Relaxed crystal structures

Lu2SnI2 (P-3m1), relaxed in r2SCAN+rVV10:
{"group": "P-3m1", "cell": {"a": 4.279, "c": 10.529}, "sites": [["Lu", "2d", "1/3", "2/3", 0.1546], ["Sn", "1a", 0, 0, 0], ["I", "2d", "1/3", "2/3", 0.6648]]}

Lu2NiSn6 (Cmmm), relaxed in r2SCAN+rVV10:
{"group": "Cmmm", "cell": {"a": 4.319, "b": 22.336, "c": 4.322}, "sites": [["Ni", "2a", 0, 0, 0], ["Lu", "4i", 0, 0.1761, 0], ["Sn", "4j", 0, 0.0705, 0.5], ["Sn", "4i", 0, 0.4302, 0], ["Sn", "4j", 0, 0.295, 0.5]]}

Lu2NiSn6 (Cmmm), no spin, relaxed in r2SCAN+rVV10:
{"group": "Cmmm", "cell": {"a": 4.285, "b": 22.283, "c": 4.33}, "sites": [["Ni", "2c", 0.5, 0, 0.5], ["Lu", "4i", 0, 0.1775, 0], ["Sn", "4j", 0, 0.0708, 0.5], ["Sn", "4i", 0, 0.4299, 0], ["Sn", "4j", 0, 0.295, 0.5]]}

LuMgSn (I4/mmm), relaxed in r2SCAN+rVV10:
{"group": "I4/mmm", "cell": {"a": 4.305, "c": 15.572}, "sites": [["Mg", "4c", 0, 0.5, 0], ["Lu", "4e", 0, 0, 0.333], ["Sn", "4e", 0, 0, 0.1381]]}

LuInSn2 (P4/mmm), relaxed in r2SCAN+rVV10:
{"group": "P4/mmm", "cell": {"a": 4.694, "c": 4.415}, "sites": [["Lu", "1a", 0, 0, 0], ["In", "1c", 0.5, 0.5, 0], ["Sn", "2e", 0, 0.5, 0.5]]}

LuNi2Sn (Fm-3m), relaxed in r2SCAN+rVV10:
{"group": "Fm-3m", "cell": {"a": 6.315}, "sites": [["Lu", "4a", 0, 0, 0], ["Sn", "4b", 0.5, 0.5, 0.5], ["Ni", "8c", 0.25, 0.25, 0.25]]}

Lu2In3Sn3 (R-3m), relaxed in r2SCAN+rVV10:
{"group": "R-3m", "cell": {"a": 6.467, "c": 15.975}, "sites": [["Lu", "3a", 0, 0, 0], ["Lu", "3b", 0, 0, 0.5], ["In", "9e", 0.5, 0, 0], ["Sn", "9d", 0.5, 0, 0.5]]}

Lu2Cd3Sn3 (R-3m), relaxed in r2SCAN+rVV10:
{"group": "R-3m", "cell": {"a": 6.421, "c": 15.42}, "sites": [["Lu", "3a", 0, 0, 0], ["Lu", "3b", 0, 0, 0.5], ["Cd", "9e", 0.5, 0, 0], ["Sn", "9d", 0.5, 0, 0.5]]}

LuCd2Sn (P4/mmm), relaxed in r2SCAN+rVV10:
{"group": "P4/mmm", "cell": {"a": 4.371, "c": 4.687}, "sites": [["Lu", "1a", 0, 0, 0], ["Sn", "1c", 0.5, 0.5, 0], ["Cd", "2e", 0, 0.5, 0.5]]}

Lu2Cd3Sn3 (R-3m), relaxed in LDA:
{"group": "R-3m", "cell": {"a": 6.316, "c": 15.155}, "sites": [["Lu", "3a", 0, 0, 0], ["Lu", "3b", 0, 0, 0.5], ["Cd", "9e", 0.5, 0, 0], ["Sn", "9d", 0.5, 0, 0.5]]}

Lu2Cd3Sn3 (Fmmm), relaxed in LDA:
{"group": "Fmmm", "cell": {"a": 8.781, "b": 8.564, "c": 9.28}, "sites": [["Sn", "4a", 0, 0, 0], ["Cd", "4b", 0, 0, 0.5], ["Lu", "8c", 0, 0.25, 0.25], ["Sn", "8d", 0.25, 0, 0.25], ["Cd", "8e", 0.25, 0.25, 0]]}

Lu2CdIn4Sn (I4/mmm), relaxed in r2SCAN+rVV10:
{"group": "I4/mmm", "cell": {"a": 6.4, "c": 9.051}, "sites": [["Sn", "2a", 0, 0, 0], ["Cd", "2b", 0, 0, 0.5], ["Lu", "4c", 0, 0.5, 0], ["In", "8f", 0.25, 0.25, 0.25]]}
